Relaxed structures from a DFT study of interstitial H in amorphous In-W oxide (In:W = 5:1)

They can include metastable forms and reference structures, such as a clean host or a free molecule. Learned potentials proposed many of the starting structures, and made any amorphous part.

A periodic cell (HIn50O105W10, charge +1), relaxed in HSE06:
166
Lattice="13.1623 0 0 0 13.1623 0 0 0 13.1623" pbc="T T T"
O 6.109 3.695 0.049
O 1.73 7.263 0.115
O 0.858 10.125 0.18
In 9.536 7.336 0.418
O 0.448 13.027 0.393
O 3.345 12.091 0.521
O 11.225 6.044 0.596
O 8.73 11.777 0.689
In 4.455 2.753 0.91
O 3.341 4.545 0.972
In 7.227 10.046 0.96
O 8.155 5.775 1.141
O 6.356 0.647 1.22
O 2.347 1.985 1.243
W 12.281 9.813 1.223
W 5.342 6.766 1.282
O 6.614 7.988 1.365
In 1.348 3.998 1.572
O 11.236 0.609 1.694
O 3.929 7.546 1.93
In 4.938 12.475 1.891
In 1.935 11.322 1.969
O 12.926 8.427 2.091
O 12.587 3.612 2.201
In 1.813 7.701 2.19
O 10.771 10.157 2.233
O 5.613 10.547 2.161
O 7.603 3.211 2.347
O 5.587 5.36 2.393
O 13.115 11.176 2.477
In 9.584 12.067 2.548
W 8.309 4.794 2.608
In 11.754 5.665 2.552
O 0.873 5.934 2.645
O 10.009 7.246 2.587
O 4.698 2.321 2.91
O 9.998 4.415 3.09
O 2.295 9.526 3.052
O 8.185 10.27 3.095
O 3.199 12.678 3.103
In 6.935 1.412 3.236
In 12.094 1.924 3.156
In 2.414 1.495 3.331
O 8.757 0.464 3.614
O 2.184 3.615 3.553
In 4.19 4.256 3.596
In 9.678 8.911 3.611
O 5.932 12.765 3.879
O 0.513 0.947 4.039
O 7.6 5.517 4.054
In 6.373 10.666 4.091
O 10.622 11.818 4.317
O 3.274 6.052 4.403
In 12.617 11.359 4.533
O 12.176 5.31 4.562
In 1.109 5.22 4.684
O 11.016 2.147 4.877
O 6.758 2.403 5.07
In 2.622 9.844 5.058
O 1.448 11.637 5.166
In 4.317 12.866 5.195
In 10.721 4.161 5.337
O 4.498 10.793 5.262
In 10.038 0.377 5.365
O 2.986 1.226 5.412
O 12.459 9.39 5.385
O 1.015 7.222 5.582
O 4.126 8.296 5.561
O 4.616 4.282 5.669
In 6.877 4.41 5.744
O 9.404 8.811 5.65
W 4.226 6.573 5.91
O 6.999 9.846 5.985
In 1.03 0.307 6.104
O 8.919 4.299 6.189
O 5.973 6.359 6.177
O 12.14 12.796 6.234
O 1.475 4.02 6.334
W 0.023 8.277 6.619
In 3.255 2.942 6.771
O 5.742 12.634 6.804
In 6.857 1.462 6.877
O 1.656 9.428 6.859
O 8.743 0.592 6.958
O 11.863 7.129 6.993
W 8.546 9.526 7.043
In 5.356 10.46 7.244
O 11.347 4.03 7.414
O 3.33 6.426 7.416
O 4.789 1.641 7.544
O 9.693 10.843 7.451
O 1.434 1.642 7.684
In 0.088 3.273 7.736
O 7.018 3.504 7.757
O 3.639 12.008 7.846
In 11.879 11.738 8
O 12.344 9.739 8.064
In 9.158 3.77 8.16
O 8.483 8.248 8.224
O 7.271 10.695 8.372
O 0.784 12.15 8.411
In 2.226 10.503 8.537
W 4.866 0.039 8.613
O 3.665 4.003 8.599
O 0.554 7.843 8.566
O 4.166 9.451 8.589
In 11.613 5.828 8.697
In 8.549 12.465 8.662
O 6.695 0.455 8.908
O 0.4 4.968 8.935
In 5.742 4.514 9.037
O 10.54 12.905 8.999
O 9.531 5.588 9.108
In 2.282 5.736 9.087
O 5.991 6.505 9.284
O 3.6 0.868 9.595
O 12.723 2.268 9.584
In 1.12 0.615 9.671
O 11.136 7.732 9.652
W 12.507 8.803 9.743
O 9.723 2.838 9.91
In 7.951 6.976 9.999
O 5.175 11.905 10.037
In 4.787 8.072 10.093
In 10.985 1.261 10.277
O 1.159 9.931 10.262
In 3.5 2.796 10.434
O 7.521 4.548 10.549
In 6.85 10.605 10.537
O 3 7.059 10.572
O 11.708 10.24 10.628
O 5.445 3.294 10.664
O 6.717 8.617 10.67
O 2.37 4.488 10.845
O 8.555 11.728 10.884
O 11.842 5.046 10.956
O 12.628 0.007 11.088
In 0.277 3.592 11.133
In 9.796 4.694 11.148
O 1.707 1.968 11.201
O 0.117 7.822 11.174
O 2.179 12.324 11.234
O 7.079 1.455 11.611
O 3.904 9.419 11.621
O 9.139 6.608 11.661
In 0.261 11.353 11.665
W 7.117 3.261 11.833
In 2.011 8.666 11.776
In 4.059 11.426 11.8
H 5.071 1.262 12.029
O 10.296 0.473 12.187
In 9.969 10.724 12.174
O 4.204 1.531 12.364
In 2.887 5.69 12.434
O 8.751 3.471 12.539
In 12.703 6.363 12.474
O 6.19 11.332 12.524
O 12.333 2.156 12.692
O 4.94 6.418 12.74
In 7.558 13.015 12.744
In 2.195 0.662 12.789
O 0.779 4.74 12.847
O 8.752 9.217 13.003
W 11.88 0.514 13.133
O 11.438 8.888 13.099
O 11.65 11.507 13.124

A periodic cell (HIn50O105W10, charge +1), relaxed in r2SCAN:
166
Lattice="13.1623 0 0 0 13.1623 0 0 0 13.1623" pbc="T T T"
O 1.747 7.225 0.163
O 0.874 10.135 0.169
In 9.618 7.457 0.425
O 0.436 13.107 0.409
O 11.251 5.995 0.526
O 3.286 12.08 0.58
O 8.654 11.912 0.681
In 4.536 2.55 0.894
In 7.302 10.129 0.964
O 3.447 4.513 1.158
O 8.163 5.888 1.184
W 12.3 9.819 1.215
O 6.214 0.777 1.259
O 2.266 2.008 1.292
W 5.493 6.871 1.326
In 1.36 3.988 1.538
O 6.751 8.111 1.471
O 11.209 0.637 1.687
O 4.013 7.58 1.941
In 4.888 12.484 1.928
In 1.935 11.321 2.023
O 12.562 3.628 2.11
O 5.634 10.579 2.134
In 1.863 7.693 2.246
O 12.987 8.485 2.161
O 10.768 10.231 2.176
O 7.506 3.248 2.315
O 5.732 5.428 2.404
In 11.702 5.688 2.521
O 13.118 11.223 2.49
In 9.591 12.148 2.526
W 8.243 4.83 2.615
O 0.856 5.925 2.577
O 10.126 7.356 2.567
O 4.644 2.336 2.961
O 9.947 4.431 3.061
O 2.343 9.521 3.089
O 8.231 10.333 3.095
In 12.095 1.976 3.166
O 3.181 12.694 3.171
In 6.902 1.463 3.289
In 2.39 1.531 3.364
In 4.122 4.366 3.407
O 8.77 0.55 3.618
O 2.119 3.651 3.607
In 9.781 9.015 3.655
O 5.94 12.78 3.88
O 0.477 0.919 4.058
O 7.642 5.557 4.124
In 6.4 10.677 4.075
O 10.577 11.798 4.325
O 3.239 6.187 4.359
O 12.141 5.348 4.526
In 12.6 11.405 4.529
In 1.071 5.282 4.654
O 11.044 2.204 4.921
O 6.752 2.442 5.111
In 2.582 9.811 5.108
O 4.494 10.766 5.216
O 1.44 11.619 5.196
In 4.279 12.841 5.177
In 10.059 0.405 5.375
O 2.956 1.23 5.439
In 10.716 4.228 5.382
O 12.326 9.417 5.378
O 4.548 4.346 5.543
O 0.939 7.29 5.518
O 9.385 8.793 5.672
In 6.845 4.441 5.769
O 4.107 8.336 5.796
W 4.174 6.547 5.947
O 6.946 9.749 5.935
In 1.013 0.287 6.16
O 8.916 4.293 6.232
O 5.924 6.355 6.249
O 12.099 12.807 6.241
O 1.382 4.124 6.344
In 3.154 3.024 6.611
W 13.081 8.297 6.607
O 5.702 12.748 6.772
In 6.913 1.494 6.911
O 1.569 9.394 6.9
O 8.749 0.56 6.969
O 11.778 7.107 6.974
W 8.476 9.484 7.058
In 5.232 10.167 7.169
O 3.24 6.278 7.419
O 4.831 1.712 7.532
O 11.387 4.17 7.488
O 9.618 10.81 7.508
O 1.44 1.694 7.667
O 3.665 11.853 7.742
In 0.086 3.304 7.771
O 6.993 3.56 7.778
In 11.87 11.75 8.031
O 12.308 9.753 8.066
H 4.735 2.404 8.215
In 9.134 3.855 8.232
O 8.405 8.19 8.234
O 7.122 10.609 8.312
O 0.807 12.193 8.353
O 3.751 3.806 8.519
O 0.368 7.773 8.586
In 2.193 10.483 8.56
W 4.9 13.012 8.598
O 4.071 9.35 8.66
In 8.539 12.406 8.656
In 11.672 5.905 8.79
O 6.68 0.371 8.917
O 10.526 12.927 8.991
In 5.723 4.547 9.167
O 0.635 4.777 9.224
O 9.544 5.651 9.184
In 2.559 5.492 9.271
O 5.908 6.554 9.282
O 3.621 0.781 9.475
O 12.629 2.216 9.527
In 1.137 0.665 9.645
O 11.01 7.811 9.712
W 12.437 8.82 9.785
O 9.681 2.914 9.997
In 7.909 6.975 10.05
O 5.117 11.771 9.987
In 4.726 8.057 10.223
In 10.899 1.27 10.297
O 5.816 2.847 10.344
O 1.13 9.94 10.267
In 6.839 10.539 10.525
O 7.477 4.684 10.59
O 11.676 10.339 10.604
In 3.802 2.541 10.698
O 2.9 7.074 10.657
O 8.529 11.676 10.728
O 6.675 8.572 10.8
O 11.872 5.146 10.941
O 3.546 4.557 10.951
O 12.661 0.053 11.082
O 1.741 2.102 11.112
In 0.156 3.541 11.07
In 9.836 4.825 11.249
O 0.056 7.882 11.229
O 2.167 12.376 11.219
O 7.593 1.429 11.538
In 0.265 11.381 11.647
W 7.234 3.206 11.738
O 9.127 6.718 11.715
O 3.872 9.46 11.698
In 1.972 8.689 11.827
In 4.032 11.493 11.852
In 9.954 10.95 12.112
O 10.311 0.291 12.154
O 4.173 1.338 12.404
In 12.856 6.352 12.542
O 6.149 11.372 12.494
O 12.204 2.207 12.604
O 8.781 3.63 12.592
O 1.018 4.691 12.646
In 3.077 5.694 12.557
In 2.188 0.736 12.781
O 5.107 6.523 12.777
In 7.333 13.104 12.817
O 6.06 3.552 13.013
O 8.826 9.358 12.96
W 11.881 0.53 13.125
O 11.491 8.811 13.135
O 11.698 11.504 13.136

A periodic cell (HIn50O105W10, charge +1), relaxed in HSE06:
166
Lattice="13.1623 0 0 0 13.1623 0 0 0 13.1623" pbc="T T T"
O 1.765 7.227 0.15
O 0.845 10.143 0.177
In 9.603 7.425 0.403
O 0.437 13.079 0.363
O 11.285 6.048 0.527
O 3.289 12.067 0.587
O 8.66 11.893 0.682
In 4.501 2.599 0.896
In 7.275 10.123 0.968
O 3.433 4.525 1.148
O 8.129 5.88 1.183
W 12.271 9.842 1.222
O 6.209 0.76 1.291
O 2.241 2.024 1.291
W 5.463 6.88 1.379
In 1.363 4.012 1.54
O 6.708 8.12 1.535
O 11.236 0.679 1.66
In 4.862 12.498 1.944
O 3.985 7.584 1.98
In 1.916 11.331 2.019
O 12.576 3.652 2.106
O 12.962 8.487 2.109
O 5.634 10.611 2.142
In 1.835 7.718 2.214
O 10.768 10.208 2.242
O 7.514 3.255 2.335
O 5.695 5.445 2.453
In 11.714 5.68 2.509
O 10.084 7.314 2.543
O 13.106 11.222 2.495
In 9.574 12.124 2.534
W 8.26 4.826 2.605
O 0.862 5.951 2.597
O 4.628 2.357 2.947
O 9.959 4.429 3.015
In 12.095 1.995 3.138
O 2.305 9.531 3.092
O 8.208 10.34 3.1
O 3.158 12.713 3.165
In 6.898 1.463 3.291
In 2.403 1.561 3.353
In 4.117 4.368 3.444
O 8.741 0.529 3.599
O 2.124 3.677 3.599
In 9.681 8.948 3.606
O 5.913 12.79 3.893
O 0.493 1.003 4.048
O 7.671 5.537 4.116
In 6.38 10.699 4.079
O 10.616 11.892 4.297
O 3.241 6.171 4.408
O 12.141 5.339 4.514
In 12.588 11.377 4.54
In 1.07 5.29 4.665
O 11.03 2.214 4.878
O 6.762 2.436 5.113
In 2.57 9.836 5.101
O 4.469 10.779 5.229
O 1.422 11.645 5.181
In 4.265 12.849 5.184
In 10.043 0.437 5.349
O 2.97 1.251 5.43
In 10.74 4.221 5.395
O 12.367 9.422 5.423
O 4.561 4.334 5.561
O 0.936 7.276 5.574
O 9.337 8.796 5.631
In 6.864 4.433 5.761
O 4.101 8.326 5.802
O 6.917 9.757 5.919
W 4.188 6.549 5.962
In 0.997 0.337 6.091
O 8.938 4.271 6.227
O 5.936 6.348 6.218
O 12.125 12.812 6.237
O 1.396 4.115 6.34
In 3.167 3.03 6.618
W 13.106 8.303 6.646
O 5.682 12.758 6.772
O 8.743 0.543 6.942
In 6.912 1.476 6.902
O 1.585 9.426 6.893
O 11.804 7.125 7.023
W 8.448 9.473 7.031
In 5.221 10.172 7.169
O 3.288 6.268 7.446
O 11.42 4.172 7.483
O 9.586 10.784 7.471
O 1.42 1.677 7.648
O 4.849 1.702 7.552
In 0.117 3.318 7.791
O 7.005 3.552 7.764
O 3.691 11.845 7.786
In 11.923 11.774 8.022
O 12.299 9.774 8.094
H 4.73 2.398 8.223
In 9.128 3.845 8.22
O 8.391 8.184 8.201
O 7.11 10.593 8.287
O 0.826 12.174 8.401
O 3.777 3.793 8.527
O 0.422 7.841 8.596
In 2.197 10.474 8.573
In 8.563 12.376 8.629
W 4.918 13.009 8.607
O 4.071 9.348 8.653
In 11.634 5.894 8.785
O 6.707 0.337 8.898
O 10.539 12.919 8.952
In 5.751 4.521 9.16
O 0.668 4.771 9.242
O 9.524 5.642 9.162
In 2.587 5.478 9.284
O 5.913 6.521 9.316
O 3.662 0.782 9.485
O 12.643 2.215 9.528
In 1.136 0.659 9.643
O 11.062 7.794 9.709
W 12.457 8.835 9.793
O 9.703 2.895 9.951
In 7.898 6.978 10.04
O 5.143 11.787 10.008
In 4.73 8.064 10.201
In 10.914 1.254 10.261
O 1.134 9.944 10.287
O 5.813 2.849 10.368
In 6.851 10.553 10.514
O 7.491 4.639 10.586
O 11.694 10.31 10.642
In 3.803 2.534 10.709
O 2.929 7.065 10.656
O 8.596 11.587 10.685
O 6.671 8.588 10.751
O 11.852 5.112 10.919
O 3.515 4.537 10.969
O 12.655 0.035 11.063
O 1.748 2.083 11.095
In 0.171 3.528 11.068
In 9.811 4.798 11.207
O 0.064 7.879 11.236
O 2.188 12.377 11.237
O 7.559 1.41 11.583
O 9.124 6.694 11.69
O 3.863 9.461 11.681
In 0.281 11.394 11.67
W 7.225 3.185 11.753
In 1.978 8.677 11.817
In 4.036 11.481 11.859
O 10.327 0.364 12.139
In 9.956 10.866 12.126
O 4.153 1.376 12.437
In 12.851 6.323 12.491
O 6.167 11.371 12.491
O 12.266 2.198 12.608
O 8.782 3.609 12.568
O 1.01 4.695 12.638
In 3.084 5.7 12.555
In 2.184 0.741 12.785
O 5.096 6.531 12.838
In 7.325 13.1 12.876
O 6.071 3.544 13.029
O 8.788 9.323 12.994
W 11.881 0.539 13.106
O 11.429 8.89 13.136
O 11.655 11.528 13.148

A periodic cell (HIn50O105W10, charge +1), relaxed in r2SCAN:
166
Lattice="13.1623 0 0 0 13.1623 0 0 0 13.1623" pbc="T T T"
O 1.684 7.284 0.145
O 0.896 10.134 0.131
O 0.473 13.037 0.396
In 9.635 7.486 0.504
O 3.311 12.127 0.523
O 11.176 5.963 0.614
O 8.609 11.943 0.629
In 4.497 2.588 0.85
In 7.29 10.114 0.922
O 3.366 4.532 1.13
O 6.214 0.755 1.213
W 5.378 6.838 1.231
O 6.638 8.075 1.241
W 12.319 9.794 1.155
O 2.216 1.998 1.3
O 8.218 5.933 1.276
In 1.256 3.963 1.571
O 11.234 0.535 1.716
In 1.911 11.345 1.908
In 4.897 12.448 1.901
O 3.942 7.527 1.96
O 10.746 10.243 1.986
O 5.642 10.544 2.126
O 12.457 3.623 2.177
In 1.803 7.683 2.237
O 12.972 8.523 2.211
O 7.511 3.25 2.337
O 5.737 5.402 2.29
O 13.111 11.208 2.451
In 9.596 12.111 2.452
In 11.658 5.716 2.62
O 0.812 5.925 2.629
W 8.134 4.872 2.687
O 10.199 7.477 2.655
O 4.638 2.343 2.906
O 2.344 9.536 3.004
O 8.242 10.289 3.038
O 3.168 12.643 3.135
In 6.894 1.398 3.197
In 12.08 1.935 3.186
O 9.825 4.538 3.238
In 4.055 4.376 3.324
In 2.391 1.501 3.361
O 8.759 0.451 3.59
O 2.072 3.615 3.584
In 9.936 9.186 3.736
O 5.895 12.734 3.895
O 0.458 0.867 4.064
In 6.43 10.623 4.063
O 7.443 5.574 4.191
O 10.545 11.55 4.272
O 3.24 6.096 4.476
In 12.637 11.397 4.487
O 12.138 5.236 4.603
In 1.09 5.241 4.69
O 10.957 2.118 4.903
In 2.537 9.804 5.004
O 6.828 2.308 5.061
O 4.476 10.572 5.223
O 1.466 11.622 5.198
In 4.182 12.691 5.172
In 10.074 0.254 5.318
O 12.366 9.407 5.323
O 2.946 1.169 5.416
In 10.624 4.142 5.381
O 4.632 4.263 5.402
O 0.943 7.292 5.43
O 4.963 7.856 5.594
In 6.855 4.251 5.715
O 9.473 8.793 5.733
W 4.336 6.293 6.016
O 7.089 9.878 5.964
In 0.997 0.262 6.178
O 12.06 12.73 6.18
O 8.832 4.197 6.342
O 1.513 4.107 6.379
W 13.118 8.279 6.56
In 6.87 1.154 6.71
In 3.237 2.89 6.736
O 5.684 12.48 6.737
O 1.707 9.328 6.811
O 8.723 0.303 6.852
O 5.896 5.66 6.949
O 11.829 7.096 6.94
W 8.565 9.481 7.111
In 5.38 10.322 7.203
O 3.217 6.59 7.346
O 4.831 1.599 7.408
O 11.342 4.095 7.45
O 1.437 1.691 7.652
In 0.092 3.32 7.715
O 9.749 10.741 7.652
O 3.526 12.043 7.713
O 12.456 9.76 7.973
In 11.826 11.724 8.043
O 7.17 3.076 8.077
O 8.381 8.151 8.236
In 9.263 3.796 8.32
O 0.754 12.22 8.317
O 7.247 10.637 8.377
W 4.792 0.015 8.532
O 3.689 4.026 8.503
O 0.49 7.786 8.511
In 2.207 10.514 8.46
O 4.149 9.462 8.604
In 8.557 12.427 8.692
O 6.655 0.408 8.824
H 6.874 2.524 8.834
In 11.672 5.893 8.776
In 5.712 4.669 8.913
O 0.48 4.939 9.04
O 10.537 13.02 8.963
In 2.394 5.713 9.103
O 9.599 5.638 9.212
O 3.532 0.905 9.469
O 12.7 2.317 9.539
O 5.931 6.584 9.515
In 1.13 0.682 9.633
O 11.082 7.842 9.604
W 12.529 8.824 9.707
O 5.085 11.892 9.941
O 9.775 2.92 10.113
In 7.932 7.017 10.126
In 4.759 8.146 10.219
O 1.205 9.948 10.206
In 11.011 1.301 10.33
O 5.657 3.171 10.357
O 7.562 4.692 10.53
O 11.755 10.365 10.458
In 6.785 10.643 10.514
In 3.679 2.714 10.591
O 2.945 7.114 10.599
O 6.715 8.677 10.833
O 8.467 11.824 10.798
O 2.631 4.489 10.882
In 0.347 3.714 11.024
O 11.907 5.19 10.986
O 12.663 0.067 11.08
O 1.676 2.057 11.141
O 0.116 7.859 11.134
O 2.152 12.393 11.182
In 9.884 4.824 11.316
O 7.404 1.563 11.483
In 0.281 11.374 11.58
O 3.894 9.499 11.693
W 7.171 3.349 11.756
O 9.163 6.727 11.767
In 2.005 8.701 11.79
In 4.02 11.541 11.778
In 9.903 11.046 12.138
O 10.332 0.289 12.179
O 4.134 1.492 12.317
In 2.891 5.684 12.519
O 6.118 11.421 12.486
O 8.709 3.683 12.645
In 12.729 6.475 12.591
O 12.244 2.171 12.703
O 4.915 6.476 12.701
In 7.333 13.15 12.71
In 2.194 0.766 12.755
O 0.828 4.768 12.817
O 5.988 3.717 13.025
O 8.883 9.377 12.976
O 11.735 11.433 13.043
W 11.919 0.501 13.143
O 11.63 8.656 13.093

A periodic cell (HIn50O105W10, charge +1), relaxed in HSE06:
166
Lattice="13.1623 0 0 0 13.1623 0 0 0 13.1623" pbc="T T T"
O 1.705 7.277 0.129
O 0.862 10.139 0.153
O 0.469 13.029 0.366
In 9.623 7.451 0.453
O 3.305 12.113 0.529
O 11.223 6.015 0.598
O 8.623 11.928 0.632
In 4.469 2.634 0.847
In 7.265 10.118 0.922
O 3.367 4.547 1.121
O 6.208 0.733 1.24
O 8.19 5.911 1.247
W 12.282 9.815 1.178
O 2.208 2.016 1.29
W 5.361 6.856 1.283
O 6.614 8.088 1.311
In 1.276 3.989 1.565
O 11.246 0.587 1.695
In 1.884 11.357 1.912
In 4.868 12.459 1.911
O 3.923 7.541 1.99
O 10.74 10.22 2.097
O 5.633 10.572 2.126
O 12.485 3.647 2.151
In 1.785 7.712 2.204
O 12.95 8.517 2.171
O 5.707 5.428 2.337
O 7.515 3.265 2.36
O 13.095 11.212 2.471
In 9.579 12.111 2.466
In 11.689 5.699 2.589
O 0.833 5.95 2.64
O 10.133 7.391 2.608
W 8.177 4.868 2.667
O 4.627 2.367 2.887
O 2.303 9.55 3.017
O 8.199 10.302 3.043
In 12.08 1.964 3.148
O 3.147 12.662 3.131
In 6.88 1.407 3.2
O 9.861 4.515 3.182
In 2.413 1.537 3.346
In 4.056 4.392 3.345
O 8.726 0.471 3.557
O 2.089 3.648 3.569
In 9.767 9.057 3.652
O 5.872 12.736 3.899
O 0.484 0.986 4.049
In 6.388 10.635 4.063
O 7.51 5.567 4.173
O 10.55 11.706 4.271
O 3.238 6.084 4.541
In 12.58 11.373 4.501
O 12.151 5.243 4.577
In 1.104 5.251 4.702
O 10.958 2.146 4.855
In 2.474 9.873 5.006
O 6.814 2.302 5.071
O 4.43 10.585 5.234
O 1.406 11.666 5.174
In 4.184 12.71 5.169
In 10.045 0.324 5.294
O 2.965 1.184 5.403
In 10.662 4.152 5.374
O 4.664 4.269 5.396
O 12.417 9.426 5.395
O 0.924 7.259 5.529
O 5.041 7.773 5.601
In 6.895 4.251 5.687
O 9.416 8.819 5.673
O 7.047 9.887 5.948
W 4.368 6.253 6.045
In 0.97 0.331 6.094
O 12.079 12.778 6.177
O 8.868 4.156 6.314
O 1.527 4.079 6.371
W 13.125 8.28 6.622
In 6.865 1.158 6.723
O 5.664 12.488 6.737
O 8.724 0.327 6.848
In 3.245 2.87 6.755
O 1.701 9.366 6.822
O 5.935 5.596 6.968
O 11.814 7.125 6.99
W 8.537 9.491 7.077
In 5.359 10.336 7.2
O 4.837 1.585 7.425
O 11.381 4.096 7.436
O 3.285 6.575 7.394
O 1.425 1.669 7.634
O 9.725 10.735 7.594
In 0.122 3.324 7.732
O 3.549 12.023 7.766
O 12.409 9.78 8.04
In 11.861 11.757 7.994
O 7.202 3.053 8.083
O 8.383 8.164 8.197
In 9.288 3.781 8.288
O 7.243 10.633 8.345
O 0.762 12.197 8.361
W 4.803 0.002 8.543
O 3.713 4.006 8.504
O 0.494 7.837 8.54
In 2.196 10.509 8.489
O 4.146 9.465 8.598
In 8.577 12.406 8.668
O 6.667 0.373 8.815
H 6.928 2.504 8.844
In 11.681 5.885 8.774
In 5.739 4.639 8.919
O 10.55 12.991 8.947
O 0.509 4.938 9.056
In 2.435 5.677 9.123
O 9.608 5.619 9.178
O 3.562 0.9 9.476
O 12.712 2.3 9.535
O 5.925 6.552 9.542
In 1.131 0.662 9.631
O 11.101 7.82 9.634
W 12.502 8.846 9.746
O 5.104 11.902 9.968
O 9.798 2.894 10.062
In 7.914 7.019 10.102
In 4.755 8.148 10.186
O 1.179 9.954 10.234
In 11.018 1.275 10.303
O 5.675 3.149 10.366
O 7.571 4.653 10.515
In 6.799 10.656 10.5
In 3.699 2.693 10.601
O 2.961 7.103 10.599
O 11.731 10.317 10.574
O 6.705 8.691 10.767
O 8.522 11.752 10.762
O 2.692 4.475 10.896
In 0.345 3.678 11.025
O 11.896 5.144 10.97
O 12.659 0.045 11.074
O 1.688 2.043 11.117
In 9.861 4.801 11.25
O 0.105 7.859 11.159
O 2.165 12.388 11.201
O 7.401 1.541 11.528
In 0.289 11.384 11.626
O 9.153 6.704 11.723
O 3.874 9.497 11.663
W 7.172 3.326 11.755
In 2 8.687 11.775
In 4.021 11.525 11.789
In 9.909 10.981 12.144
O 10.345 0.329 12.168
O 4.118 1.513 12.344
In 2.919 5.69 12.51
In 12.751 6.423 12.54
O 6.138 11.415 12.481
O 8.717 3.671 12.608
O 12.277 2.163 12.688
In 2.189 0.77 12.755
O 0.852 4.755 12.789
O 4.923 6.491 12.759
In 7.327 13.143 12.763
O 6.006 3.701 13.024
O 8.85 9.354 13.005
W 11.912 0.512 13.13
O 11.55 8.747 13.111
O 11.689 11.463 13.097

A periodic cell (HIn50O105W10, charge -1), relaxed in r2SCAN:
166
Lattice="13.1623 0 0 0 13.1623 0 0 0 13.1623" pbc="T T T"
O 6.152 3.641 0.155
O 1.837 7.224 0.19
O 0.935 10.055 0.15
O 0.433 12.953 0.349
In 9.489 7.309 0.454
O 3.382 12.068 0.505
O 11.173 5.981 0.583
O 8.583 11.892 0.712
In 4.492 2.54 0.882
In 7.257 10.16 0.962
O 3.388 4.439 1.116
O 7.946 5.88 1.142
O 6.181 0.782 1.286
O 2.249 1.931 1.34
W 5.488 6.792 1.35
W 12.264 9.775 1.25
O 6.646 8.139 1.48
O 11.063 0.483 1.604
In 1.302 3.901 1.573
In 1.943 11.225 1.84
O 4.005 7.504 1.944
In 4.802 12.578 2.034
O 12.945 8.348 2.054
O 12.492 3.59 2.17
O 10.749 10.088 2.235
O 5.64 10.702 2.155
In 1.867 7.611 2.283
O 13.118 11.089 2.413
O 7.546 3.317 2.451
O 5.666 5.416 2.526
In 11.732 5.636 2.539
In 9.566 12.121 2.505
W 8.255 4.91 2.639
O 0.834 5.86 2.608
O 9.915 7.169 2.609
O 4.721 2.321 2.95
In 11.828 1.903 3.025
O 9.951 4.428 3.045
O 2.339 9.487 3.005
O 8.198 10.357 3.115
O 3.026 12.612 3.091
In 6.803 1.52 3.323
In 2.077 1.346 3.373
In 4.059 4.247 3.439
O 8.617 0.491 3.583
O 2.046 3.524 3.605
In 9.598 8.887 3.591
O 0.144 0.643 3.665
O 5.805 12.885 4.039
O 7.683 5.657 4.137
In 6.383 10.785 4.112
O 3.183 6.06 4.291
O 10.63 11.982 4.28
In 12.698 11.798 4.392
O 12.128 5.338 4.564
In 1.063 5.204 4.678
O 10.886 2.187 4.843
In 2.65 9.876 5.006
O 6.91 2.496 5.147
O 1.484 11.616 5.154
In 9.852 0.454 5.339
In 10.665 4.204 5.347
O 4.53 10.848 5.283
O 2.642 1.173 5.376
O 1.004 7.291 5.388
O 12.45 9.476 5.364
O 4.086 8.28 5.483
In 4.24 12.963 5.468
O 4.552 4.333 5.564
O 9.442 8.783 5.625
In 6.839 4.497 5.753
W 4.157 6.538 5.838
O 7.037 9.753 5.891
O 5.909 6.393 6.182
O 8.896 4.443 6.252
O 12.294 12.815 6.278
O 1.431 4.076 6.378
W 0.04 8.334 6.506
In 1.268 13.133 6.588
In 3.189 2.937 6.712
O 1.689 9.403 6.826
O 4.65 1.412 6.949
O 8.623 0.569 7.001
In 6.793 1.559 6.965
O 11.921 7.134 6.963
W 8.561 9.452 7.053
In 5.412 10.335 7.199
O 5.854 12.442 7.164
O 3.249 6.386 7.344
O 11.343 4.056 7.418
O 9.736 10.804 7.436
O 3.33 12.197 7.524
In 0.056 3.234 7.743
O 1.438 1.684 7.8
O 6.971 3.592 7.775
In 11.884 11.63 7.93
O 12.473 9.675 8.046
In 9.129 3.838 8.205
O 8.613 8.097 8.162
O 7.271 10.385 8.299
O 0.672 7.73 8.542
In 2.292 10.509 8.498
O 0.767 12.119 8.502
W 4.771 0.047 8.627
O 3.712 3.916 8.596
O 4.163 9.45 8.558
In 11.68 5.85 8.693
In 8.75 12.345 8.687
O 10.688 13.014 8.822
O 6.097 1.152 9.034
O 0.465 4.891 9.029
In 5.707 4.574 9.095
O 9.594 5.633 9.138
In 2.369 5.688 9.135
O 5.997 6.58 9.225
O 3.396 0.92 9.435
O 12.665 2.293 9.621
In 1.078 0.658 9.746
O 11.263 7.719 9.706
W 12.724 8.702 9.722
O 5.08 11.834 9.842
H 7.482 12.788 9.8
O 9.694 2.886 9.945
In 7.968 6.997 9.997
In 4.833 8.132 10.128
O 1.334 9.859 10.246
In 10.944 1.277 10.251
In 7.033 10.628 10.475
O 9.047 10.98 10.508
In 3.586 2.674 10.622
O 7.553 4.66 10.567
O 3.096 7.05 10.617
O 11.952 10.203 10.588
O 6.761 8.633 10.736
O 5.459 3.458 10.801
O 2.519 4.469 10.911
O 11.884 5.12 10.984
In 0.324 3.684 11.082
O 12.598 13.12 11.097
In 9.847 4.766 11.178
O 0.283 7.756 11.203
O 2.203 12.344 11.206
O 1.628 2.013 11.257
O 7.327 1.573 11.595
In 0.351 11.313 11.646
O 9.186 6.701 11.658
O 4.007 9.481 11.666
In 4.127 11.522 11.78
W 7.147 3.354 11.885
In 2.133 8.659 11.868
In 10.2 10.335 12.014
O 10.259 0.405 12.089
O 4.12 1.441 12.338
O 6.271 11.456 12.344
In 2.995 5.637 12.541
O 8.775 3.679 12.627
In 12.73 6.415 12.56
In 2.196 0.681 12.819
O 12.28 2.101 12.752
O 5.059 6.379 12.814
In 7.392 0.041 12.896
O 0.812 4.747 12.867
W 11.842 0.426 13.057
O 11.491 8.766 13.052
O 8.804 9.225 13.148
O 11.657 11.374 13.127
